Relaxed structures from a DFT study of Al substituting for Ru at the asymmetric 35.4° grain boundary (1 -4 1)/(-11 -4 5) (Σ27) in CsCl-type RuAl

They can include metastable forms and reference structures, such as a clean host or a free molecule. Learned potentials proposed many of the starting structures, and made any amorphous part.

A form of the boundary (Al139Ru123), relaxed in r2SCAN:
262
Lattice="9.8936 0 0.004 -4.4971 11.4477 -0.0052 -3.2156 3.1804 31.5675" pbc="T T T"
Al 0 0 0
Ru 4.947 0 0
Ru -1.366 7.626 0.018
Al 3.588 7.66 0.015
Al -0.885 2.732 0.688
Ru 4.057 2.749 0.702
Al 0.887 6.59 0.723
Ru 5.838 6.568 0.685
Ru -2.261 10.395 0.727
Al 2.702 10.394 0.694
Ru 1.363 1.682 1.412
Al 6.321 1.686 1.38
Al -1.806 5.517 1.431
Ru 3.141 5.507 1.383
Al -0.014 9.331 1.409
Ru 4.94 9.351 1.42
Al 3.599 0.625 2.131
Ru 8.554 0.632 2.129
Ru 0.459 4.436 2.085
Al 5.425 4.437 2.08
Al -2.714 8.271 2.121
Ru 2.229 8.284 2.119
Al 2.709 3.362 2.808
Ru 7.676 3.365 2.789
Ru -0.464 7.223 2.829
Al 4.475 7.242 2.775
Ru 1.379 11.013 2.801
Al -3.6 11.037 2.866
Al 0.053 2.278 3.515
Ru 4.981 2.308 3.49
Al 1.756 6.152 3.511
Ru 6.707 6.165 3.52
Ru -1.345 9.961 3.528
Al 3.594 9.997 3.566
Ru 4.056 5.142 4.119
Al -0.906 5.11 4.169
Ru 5.793 8.889 4.223
Al 7.186 1.253 4.259
Al 0.862 8.948 4.264
Ru 2.29 1.231 4.371
Al 6.314 3.983 4.839
Al 0.094 11.635 4.825
Ru 1.353 4.016 4.921
Ru 3.076 7.856 4.889
Al -1.859 7.912 4.95
Ru 4.976 11.668 5.083
Al 3.631 3.044 5.427
Al -2.767 10.457 5.53
Ru -1.327 2.946 5.567
Ru 0.385 6.845 5.664
Al 5.301 6.908 5.683
Ru 2.222 10.632 5.722
Al 2.678 5.739 6.194
Ru -2.317 5.81 6.23
Al 4.351 9.475 6.297
Al 0.933 1.969 6.434
Ru -0.553 9.643 6.509
Ru 5.703 1.908 6.619
Al -0.069 4.717 6.792
Ru 4.931 4.705 6.812
Al 8.042 0.901 6.994
Al 1.729 8.513 6.967
Al -1.259 12.053 6.992
Ru -3.398 8.631 7.299
Al 7.336 3.7 7.496
Al -1.231 7.548 7.711
Ru 3.733 7.422 7.841
Al 1.065 10.917 7.905
Al -4.115 11.129 7.912
Al 3.75 2.819 8.099
Al 6.332 6.237 8.434
Ru 3.463 10.296 8.733
Al 3.801 5.282 8.8
Ru -1.081 5.371 8.89
Ru 1.976 1.212 9.033
Al 0.556 3.279 9.021
Al -1.366 10.233 9.05
Ru 0.518 8.31 9.231
Al 6.728 1.321 9.251
Ru 5.751 3.747 9.301
Al 5.13 8.419 9.525
Al 1.424 5.951 9.796
Ru -0.732 1.295 10.066
Ru 2.81 3.693 10.226
Al -1.896 3.506 10.271
Al 4.261 1.589 10.418
Ru -2.423 8.391 10.368
Ru 1.037 10.835 10.424
Al -3.736 10.757 10.549
Al 2.544 8.635 10.664
Ru 3.879 6.438 10.904
Al -1.032 6.424 11.094
Ru 0.238 4.207 11.294
Al 1.486 1.95 11.524
Al 5.031 4.204 11.525
Ru 6.483 2.021 11.581
Ru -1.561 11.245 11.569
Al 3.301 11.274 11.619
Al -0.25 9.06 11.789
Ru 4.734 9.135 11.821
Al 6.071 6.939 12.145
Ru 1.179 6.96 12.088
Ru -2.509 4.705 12.401
Al 2.469 4.784 12.487
Al -1.119 2.476 12.642
Ru 3.743 2.492 12.746
Ru -4.33 11.741 12.836
Al 0.632 11.757 12.864
Al -2.907 9.569 12.98
Ru 2.008 9.6 13.025
Ru -1.589 7.423 13.271
Al 3.373 7.443 13.294
Al -0.231 5.257 13.574
Ru 4.699 5.284 13.647
Ru 1.108 3.026 13.84
Al 6.032 3.059 13.881
Al -2.087 12.214 13.999
Ru 2.89 12.279 14.047
Ru -0.699 10.072 14.202
Al 4.214 10.084 14.241
Al 0.651 7.911 14.446
Ru 5.602 7.927 14.471
Al -2.924 5.742 14.737
Ru 1.997 5.755 14.766
Ru -1.583 3.54 14.971
Al 3.35 3.579 15.036
Al -4.752 12.765 15.196
Ru 0.179 12.786 15.213
Ru -3.414 10.554 15.379
Al 1.535 10.569 15.395
Al -2.044 8.375 15.615
Ru 2.886 8.398 15.659
Ru -0.692 6.221 15.911
Al 4.238 6.244 15.954
Al 0.658 4.049 16.175
Ru 5.608 4.064 16.191
Ru 2.014 1.833 16.357
Al 6.945 1.854 16.374
Al -1.157 11.04 16.534
Ru 3.777 11.079 16.599
Ru 0.197 8.864 16.803
Al 5.118 8.877 16.833
Ru -3.408 6.692 17.099
Al 1.542 6.708 17.124
Al -2.02 4.535 17.329
Ru 2.892 4.546 17.367
Ru -0.697 2.339 17.523
Al 4.28 2.404 17.57
Al -3.839 11.559 17.689
Ru 1.086 11.593 17.73
Ru -2.506 9.335 17.923
Al 2.424 9.361 17.996
Al -1.18 7.176 18.275
Ru 3.783 7.196 18.299
Ru 0.185 5.019 18.545
Al 5.101 5.05 18.59
Al 1.562 2.862 18.706
Ru 6.523 2.878 18.733
Ru -1.549 12.126 18.824
Al 3.312 12.143 18.928
Al -0.275 9.834 19.082
Ru 4.702 9.914 19.169
Al -3.877 7.68 19.425
Ru 1.015 7.659 19.482
Ru -2.54 5.483 19.749
Al 2.444 5.559 19.781
Al -1.107 3.345 19.951
Ru 3.755 3.374 20.001
Al -2.838 10.415 20.045
Ru -4.289 12.598 19.989
Al 0.708 12.669 20.045
Ru 1.956 10.411 20.276
Al 3.226 8.195 20.475
Ru -1.685 8.181 20.666
Al -0.351 5.984 20.905
Al 5.93 3.862 21.021
Ru 1.157 3.784 21.146
Ru 4.616 6.228 21.201
Al -2.068 13.03 21.152
Ru -0.616 10.926 21.344
Al 4.09 11.113 21.298
Ru 2.926 13.324 21.504
Al 0.77 8.668 21.774
Al -2.936 6.2 22.045
Ru 1.675 6.308 22.339
Ru -3.558 10.872 22.269
Al -4.534 13.297 22.318
Al 3.559 4.386 22.52
Al 1.637 11.34 22.549
Ru 0.217 13.407 22.537
Ru 3.275 9.248 22.68
Ru -1.269 4.323 22.836
Al -1.607 9.337 22.77
Al -4.138 8.382 23.136
Al -1.556 11.8 23.471
Al 6.308 3.49 23.658
Al 1.129 3.702 23.664
Ru -1.539 7.197 23.729
Al 3.424 7.07 23.859
Al -5.142 10.919 24.074
Ru 5.592 5.987 24.27
Al 3.453 2.566 24.578
Al 0.465 6.106 24.603
Al -5.848 13.717 24.576
Ru -2.738 9.914 24.758
Al 2.262 9.902 24.778
Ru -3.509 12.711 24.951
Ru 2.747 4.975 25.061
Al 1.261 12.65 25.135
Al -2.158 5.143 25.273
Ru 4.511 8.808 25.34
Al -0.485 8.879 25.376
Ru -0.028 3.986 25.848
Al -3.107 7.711 25.886
Ru 1.808 7.774 25.905
Al 4.96 4.161 26.04
Ru 3.52 11.673 26.003
Al -1.438 11.575 26.143
Ru -2.783 2.951 26.487
Al 4.053 6.707 26.619
Ru 0.841 10.603 26.649
Al 2.099 2.984 26.744
Ru -0.882 6.763 26.681
Al -4.12 10.635 26.731
Ru -0.096 13.388 27.198
Ru -3.599 5.73 27.347
Al 1.332 5.671 27.306
Al -4.992 13.365 27.311
Al 3.099 9.509 27.401
Ru -1.862 9.477 27.451
Al -1.4 4.622 28.003
Ru 3.539 4.658 28.041
Ru -4.513 8.453 28.05
Al 0.438 8.467 28.059
Ru -2.787 12.311 28.08
Al 2.141 12.341 28.054
Al 5.793 3.582 28.703
Ru 2.657 7.396 28.741
Ru 0.814 3.606 28.768
Al -2.282 7.377 28.795
Ru -5.482 11.254 28.781
Al -0.516 11.257 28.761
Al 4.907 6.348 29.449
Ru -6.36 13.987 29.44
Al -1.405 13.993 29.438
Ru -0.036 6.335 29.451
Al -3.232 10.182 29.489
Ru 1.734 10.183 29.485
Ru -2.746 5.267 30.15
Al 3.999 9.102 30.139
Al 2.207 5.288 30.161
Ru -0.948 9.112 30.186
Al -4.128 12.933 30.189
Ru 0.831 12.937 30.158
Ru 4.455 4.224 30.843
Al 1.306 8.029 30.847
Al -0.508 4.224 30.876
Ru -3.645 8.05 30.885
Ru -1.864 11.869 30.867
Al 3.078 11.887 30.882
Al -1.395 6.959 31.555
Ru 3.56 6.993 31.552

A form of the boundary (Al139Ru123), relaxed in r2SCAN:
262
Lattice="9.8936 0 -0.0042 -4.4971 11.4477 0.0092 -3.9242 3.411 31.5815" pbc="T T T"
Al 0 0 0
Ru 4.947 0 0
Ru -1.358 7.644 0.016
Al 3.588 7.661 0.018
Al -0.893 2.726 0.689
Ru 4.057 2.739 0.689
Al 0.898 6.58 0.699
Ru 5.837 6.585 0.703
Ru -2.256 10.4 0.713
Al 2.691 10.398 0.726
Ru 1.356 1.684 1.394
Al 6.309 1.686 1.399
Al -1.805 5.501 1.391
Ru 3.161 5.507 1.373
Ru 4.937 9.344 1.426
Al -0.009 9.362 1.43
Al 3.601 0.629 2.12
Ru 8.539 0.629 2.14
Ru 0.441 4.439 2.073
Al 5.415 4.425 2.083
Al -2.706 8.292 2.124
Ru 2.229 8.285 2.12
Al 2.701 3.37 2.778
Ru 7.658 3.366 2.798
Ru -0.442 7.215 2.767
Al 4.472 7.229 2.823
Al -3.603 11.046 2.847
Ru 1.351 11.052 2.858
Al 1.838 6.114 3.434
Al 0.021 2.302 3.508
Ru 4.963 2.307 3.525
Ru 6.734 6.148 3.464
Ru -1.364 9.986 3.561
Al 3.568 9.976 3.572
Ru 2.276 1.277 4.235
Ru 4.054 5.048 4.15
Al -0.922 5.092 4.176
Al 7.188 1.257 4.301
Ru 5.837 8.936 4.258
Al 0.872 9.009 4.255
Al -1.793 7.852 4.817
Ru 1.354 4.015 4.87
Al 6.325 3.986 4.888
Ru 3.087 7.862 4.953
Ru -4.953 11.65 5.023
Al -0.004 11.662 5.023
Ru 0.499 6.837 5.456
Al 5.335 6.787 5.47
Al 3.643 2.918 5.61
Ru -1.32 2.956 5.619
Al -2.699 10.681 5.645
Ru 2.209 10.607 5.763
Al 2.683 5.723 6.219
Al 0.915 1.834 6.313
Ru -2.331 5.876 6.285
Al 4.368 9.584 6.334
Ru -0.613 9.478 6.492
Ru 5.926 1.853 6.596
Al -0.028 4.785 6.791
Ru 4.958 4.719 6.904
Ru 3.153 0.832 7.21
Al 8.267 0.813 7.188
Al 1.798 8.465 7.185
Al -3.129 8.465 7.359
Al -0.677 7.265 7.496
Ru 2.139 3.587 7.627
Al 7.244 3.734 7.567
Ru 4.178 7.441 7.632
Al 0.829 10.969 7.811
Ru -3.959 10.744 7.973
Al 4.452 2.812 8.316
Al 6.204 6.133 8.608
Al 3.592 5.374 8.783
Ru 3.135 10.232 8.808
Al 0.041 3.444 9.019
Ru -1.348 5.479 8.958
Al -1.536 10.389 9.046
Al 1.56 1.337 9.063
Al 6.583 1.27 9.206
Ru 0.082 8.433 9.424
Al 4.807 8.472 9.641
Al 1.093 6.065 9.847
Ru -0.98 1.485 10.086
Ru 2.477 3.703 10.152
Al 7.55 3.702 10.281
Ru 0.678 10.962 10.415
Al 3.881 1.621 10.547
Ru -2.79 8.703 10.454
Al -4.24 10.837 10.551
Al 2.141 8.759 10.736
Ru 3.478 6.522 10.895
Al -1.389 6.65 11.085
Ru -0.107 4.324 11.313
Al 4.735 4.307 11.308
Ru 6.127 2.16 11.474
Al 1.144 2.129 11.642
Ru -2.006 11.388 11.594
Al 2.95 11.381 11.608
Al -0.606 9.233 11.875
Ru 4.322 9.213 11.883
Ru 0.807 7.069 12.144
Al 5.713 7.076 12.124
Ru -2.859 4.878 12.371
Al 2.114 4.868 12.468
Al -1.495 2.619 12.64
Ru 3.42 2.648 12.731
Ru -4.703 11.872 12.849
Al 0.259 11.88 12.858
Al -3.311 9.703 13.014
Ru 1.639 9.739 13.053
Al 2.997 7.542 13.336
Ru -1.969 7.566 13.292
Al -0.601 5.392 13.578
Ru 4.35 5.383 13.561
Al 5.687 3.193 13.829
Ru 0.725 3.166 13.875
Al -2.449 12.373 14.019
Ru 2.515 12.418 14.024
Ru -1.085 10.214 14.236
Al 3.849 10.22 14.265
Al 0.285 8.044 14.472
Ru 5.236 8.055 14.483
Al -3.309 5.874 14.732
Ru 1.63 5.863 14.764
Ru -1.956 3.671 14.965
Al 2.998 3.701 15.013
Al -5.134 12.896 15.213
Ru -0.183 12.914 15.209
Ru -3.784 10.698 15.413
Al 1.177 10.703 15.39
Al -2.427 8.522 15.671
Ru 2.525 8.528 15.672
Ru -1.067 6.351 15.906
Al 3.886 6.356 15.907
Al 0.282 4.176 16.188
Ru 5.242 4.18 16.165
Ru 1.642 1.965 16.368
Al 6.593 1.983 16.365
Al -1.539 11.177 16.565
Ru 3.414 11.208 16.613
Ru -0.171 9.015 16.813
Al 4.768 9.005 16.846
Ru -3.777 6.823 17.095
Al 1.174 6.835 17.106
Al -2.39 4.658 17.313
Ru 2.543 4.665 17.341
Ru -1.056 2.46 17.553
Al 3.908 2.506 17.559
Al -4.228 11.686 17.749
Ru 0.734 11.712 17.703
Ru -2.891 9.496 18.017
Al 2.06 9.486 18
Al -1.538 7.337 18.241
Ru 3.428 7.313 18.286
Ru -0.181 5.14 18.524
Al 4.77 5.176 18.564
Al 1.199 2.998 18.72
Ru 6.162 3.007 18.729
Ru -1.961 12.231 18.847
Al 2.953 12.26 18.938
Al -0.656 10.01 19.11
Ru 4.318 10.001 19.206
Ru 0.651 7.809 19.434
Al -4.254 7.802 19.454
Al 2.065 5.646 19.702
Ru -2.863 5.666 19.695
Al 0.315 12.75 19.936
Al -1.491 3.497 19.97
Ru 3.465 3.49 19.984
Ru -4.669 12.719 20.103
Al -3.277 10.572 20.27
Ru 1.566 10.554 20.265
Al 2.848 8.229 20.492
Ru -2.019 8.356 20.682
Al -0.682 6.12 20.842
Al 5.699 4.042 21.027
Al -2.422 13.258 21.031
Ru 4.249 6.175 21.124
Ru 0.78 3.917 21.163
Al -6.092 11.176 21.297
Ru -1.018 11.176 21.426
Ru 2.438 13.394 21.491
Al 0.366 8.814 21.73
Al -3.348 6.407 21.937
Ru 1.377 6.445 22.154
Al -5.124 13.609 22.371
Al 2.995 4.49 22.532
Al -0.101 13.542 22.515
Ru 2.807 9.399 22.62
Al 1.418 11.435 22.559
Ru -1.676 4.647 22.77
Al -2.133 9.505 22.795
Al -4.745 8.746 22.97
Al -2.993 12.066 23.262
Ru 5.418 4.135 23.605
Al 0.63 3.909 23.767
Ru -2.719 7.437 23.945
Al -5.786 11.145 24.011
Ru -0.68 11.292 23.95
Al 2.136 7.614 24.082
Al 4.588 6.414 24.219
Al -0.339 6.414 24.393
Ru -1.694 14.047 24.368
Al -6.808 14.066 24.39
Ru -3.499 10.16 24.674
Al 1.487 10.094 24.787
Ru -4.467 13.025 24.982
Ru 2.072 5.4 25.086
Al -2.91 5.295 25.243
Ru 3.79 9.002 25.293
Al 0.544 13.045 25.265
Al -1.224 9.156 25.359
Ru -0.75 4.272 25.814
Al 4.158 4.198 25.933
Ru 2.779 11.923 25.958
Al -2.185 11.96 25.968
Ru 0.96 8.041 26.122
Al -3.876 8.092 26.107
Al 1.463 3.216 26.555
Ru 6.411 3.229 26.555
Ru -1.628 7.016 26.624
Al -4.867 10.893 26.689
Ru 0.105 10.864 26.708
Al 3.252 7.027 26.761
Ru -4.378 5.942 27.32
Al 0.587 5.869 27.323
Al -5.729 13.622 27.277
Ru -0.817 13.602 27.342
Ru -2.595 9.831 27.427
Al 2.381 9.786 27.402
Al -2.109 4.903 28.005
Ru 2.823 4.893 28.017
Ru -5.275 8.731 28.114
Al -0.379 8.765 28.143
Ru -3.505 12.572 28.053
Al 1.438 12.576 28.069
Ru 0.108 3.826 28.72
Al 5.062 3.832 28.731
Al -3.013 7.65 28.755
Ru 1.9 7.663 28.81
Ru -6.199 11.513 28.78
Al -1.242 11.509 28.799
Ru -7.08 14.25 29.437
Ru -0.77 6.593 29.457
Al 4.165 6.587 29.454
Ru 1.018 10.44 29.505
Al -3.956 10.454 29.495
Al -2.142 14.25 29.458
Al 1.467 5.517 30.148
Ru -3.478 5.534 30.152
Ru -1.703 9.372 30.205
Al 3.263 9.378 30.187
Al -4.85 13.193 30.179
Ru 0.103 13.195 30.184
Al -1.232 4.48 30.851
Ru 3.715 4.478 30.864
Ru -4.378 8.294 30.875
Al 0.561 8.299 30.879
Ru -2.599 12.14 30.889
Al 2.352 12.153 30.889
Al -2.129 7.218 31.56
Ru 2.817 7.234 31.562
